Relaxed point defects in Li2HfO3 (C2/c)

Each is one defect in a periodic cell, named by the atoms that it adds and removes. Nearby atoms may have rearranged, and its site needn't be the most stable one. Unless it was free, the lattice is the bulk crystal's, which may come from another functional.

One O vacancy (Hf16Li32O47), relaxed in r2SCAN:
95
Lattice="4.1073 0 -9.9011 3.3103 8.9661 4.9706 17.3484 17.9321 9.9811" pbc="T T T"
O 6.993 3.81 -7.348
Hf 5.237 3.671 -6.199
Li 7.857 5.166 -6.108
O 11.584 8.284 -4.986
O 5.949 5.161 -4.88
O 8.768 6.733 -4.915
Li 6.916 6.644 -3.67
Hf 12.25 9.78 -3.678
Li 9.575 11.145 -3.691
Li 9.557 8.298 -3.648
O 10.543 9.632 -2.492
O 4.898 3.785 -2.403
O 5.06 6.717 -2.449
O 7.611 8.29 -2.386
O 13.068 11.204 -2.425
O 15.602 12.753 -2.333
Hf 3.18 3.667 -1.222
Li 5.829 5.142 -1.169
Li 8.566 6.804 -1.197
Hf 5.9 8.147 -1.208
Li 8.62 9.643 -1.247
Li 11.205 11.29 -1.203
Hf 13.883 12.624 -1.188
Li 16.451 14.118 -1.058
O 6.715 6.72 0.04
O 9.533 8.281 -0.025
O 9.45 11.207 -0.002
O 12.185 12.785 -0.002
O 20.263 17.255 0.009
O 3.917 5.134 0.074
O 6.566 9.65 0.1
O 14.626 14.12 0.118
O 17.426 15.708 0.105
Li 10.289 12.773 1.212
Li 4.894 6.643 1.261
Li 7.504 8.289 1.298
Hf 10.205 9.795 1.275
Li 7.511 11.121 1.282
Hf 12.915 14.282 1.295
Li 15.606 15.614 1.324
Hf 20.931 18.752 1.317
Li 18.244 20.096 1.31
Li 18.207 17.26 1.364
O 8.498 9.644 2.446
O 11.195 14.135 2.447
O 11.051 11.211 2.513
O 13.737 15.691 2.545
O 19.229 18.608 2.488
O 21.776 20.18 2.549
O 5.549 8.287 2.562
O 13.603 12.775 2.594
O 16.278 17.252 2.613
Li 6.514 6.811 3.742
Hf 3.847 8.16 3.744
Li 6.528 9.642 3.729
Li 9.181 11.296 3.753
Hf 11.866 12.636 3.751
Li 14.519 14.133 3.822
Li 17.273 15.773 3.78
Hf 14.571 17.114 3.788
Li 17.219 18.6 3.806
Li 19.906 20.282 3.766
O 10.166 12.765 4.927
O 20.888 21.764 4.926
O 4.518 9.649 5.05
O 7.312 11.195 4.986
O 18.214 17.242 4.953
O 18.026 20.166 5.033
O 12.573 14.128 5.066
O 15.35 15.682 5.061
O 15.254 18.598 5.099
Li 13.482 15.661 6.195
Li 8.104 12.771 6.279
Hf 10.862 14.246 6.253
Li 16.12 17.257 6.349
Hf 18.875 18.748 6.258
Li 16.203 20.081 6.257
Li 18.813 21.736 6.337
Hf 21.587 23.224 6.282
O 9.128 14.132 7.403
O 17.169 18.611 7.446
O 19.861 23.097 7.444
O 11.669 15.689 7.493
O 19.707 20.174 7.501
O 14.231 17.27 7.567
Hf 12.517 17.109 8.732
Li 15.203 18.619 8.726
Li 17.857 20.247 8.731
Li 15.218 15.825 8.806
O 18.813 21.748 9.92
O 13.181 18.618 10.044
O 16.026 20.177 9.96
Li 16.977 21.716 11.071
Hf 19.551 23.258 11.25
O 20.327 24.668 12.494
